Relaxed point defects in TmNi2Ge2 (I4/mmm)

Each is one defect in a periodic cell, named by the atoms that it adds and removes. Nearby atoms may have rearranged, and its site needn't be the most stable one. Unless it was free, the lattice is the bulk crystal's, which may come from another functional.

One interstitial H atom (Ge4HNi4Tm2), relaxed in PBEsol with the lattice free:
11
Lattice="2.0184 -2.0287 -4.7725 -2.0184 2.0286 -4.7725 4.017 4.0375 -0.0001" pbc="T T T"
Ge 1.991 2.184 -8.233
Ni 2.009 0.059 -7.203
Ni -0.009 2.087 -7.071
Ni 4.018 2.077 -7.122
Ni 1.999 4.106 -6.988
Ge 0.034 0.05 -5.948
Tm 1.983 -1.955 -4.743
Tm 2.036 2.072 -4.744
H -0.009 2.087 -3.984
Ge 4.026 4 -3.46
Ge 1.966 2.095 -1.176
